Relaxed crystal structures

Cu2ZrAl (Fm-3m), relaxed in r2SCAN:
{"group": "Fm-3m", "cell": {"a": 6.203}, "sites": [["Cu", "8c", 0.25, 0.25, 0.25], ["Zr", "4a", 0, 0, 0], ["Al", "4b", 0.5, 0.5, 0.5]]}

CuAl2 (Fm-3m), relaxed in r2SCAN:
{"group": "Fm-3m", "cell": {"a": 5.735}, "sites": [["Cu", "4a", 0, 0, 0], ["Al", "8c", 0.25, 0.25, 0.25]]}

Cu2Ga2Al (P-3m1), relaxed in r2SCAN:
{"group": "P-3m1", "cell": {"a": 4.134, "c": 4.982}, "sites": [["Cu", "2d", "1/3", "2/3", 0.1523], ["Al", "1a", 0, 0, 0], ["Ga", "2d", "1/3", "2/3", 0.6456]]}

CuGa2 (Fm-3m), relaxed in r2SCAN:
{"group": "Fm-3m", "cell": {"a": 5.75}, "sites": [["Cu", "4a", 0, 0, 0], ["Ga", "8c", 0.25, 0.25, 0.25]]}

CuGaAl (R-3m), relaxed in r2SCAN:
{"group": "R-3m", "cell": {"a": 4.056, "c": 19.802}, "sites": [["Cu", "6c", 0, 0, 0.2499], ["Al", "6c", 0, 0, 0.1248], ["Ga", "6c", 0, 0, 0.376]]}

Cu2GaAl2 (P-3m1), relaxed in r2SCAN:
{"group": "P-3m1", "cell": {"a": 4.096, "c": 5.031}, "sites": [["Cu", "2d", "1/3", "2/3", 0.1623], ["Ga", "1a", 0, 0, 0], ["Al", "2d", "1/3", "2/3", 0.6496]]}

CuAlGe (R-3m), relaxed in r2SCAN:
{"group": "R-3m", "cell": {"a": 4.101, "c": 19.885}, "sites": [["Cu", "6c", 0, 0, 0.2505], ["Al", "6c", 0, 0, 0.1257], ["Ge", "6c", 0, 0, 0.3799]]}

Cu2Al3Ge (R3m), relaxed in r2SCAN:
{"group": "R3m", "cell": {"a": 4.046, "c": 19.911}, "sites": [["Cu", "3a", 0, 0, 0.2505], ["Cu", "3a", 0, 0, 0.7499], ["Al", "3a", 0, 0, 0.1272], ["Al", "3a", 0, 0, 0.8754], ["Ge", "3a", 0, 0, 0.3741], ["Al", "3a", 0, 0, 0.6233]]}

Cu3Ga2Al3 (R3m), relaxed in r2SCAN:
{"group": "R3m", "cell": {"a": 4.089, "c": 24.851}, "sites": [["Ga", "3a", 0, 0, 0], ["Cu", "3a", 0, 0, 0.6997], ["Al", "3a", 0, 0, 0.3994], ["Al", "3a", 0, 0, 0.7959], ["Cu", "3a", 0, 0, 0.5013], ["Al", "3a", 0, 0, 0.1984], ["Cu", "3a", 0, 0, 0.8971], ["Ga", "3a", 0, 0, 0.6034]]}

Cu3Ga4Al (R-3m), relaxed in r2SCAN:
{"group": "R-3m", "cell": {"a": 4.098, "c": 24.997}, "sites": [["Al", "3a", 0, 0, 0], ["Cu", "3b", 0, 0, 0.5], ["Cu", "6c", 0, 0, 0.3031], ["Ga", "6c", 0, 0, 0.404], ["Ga", "6c", 0, 0, 0.2011]]}
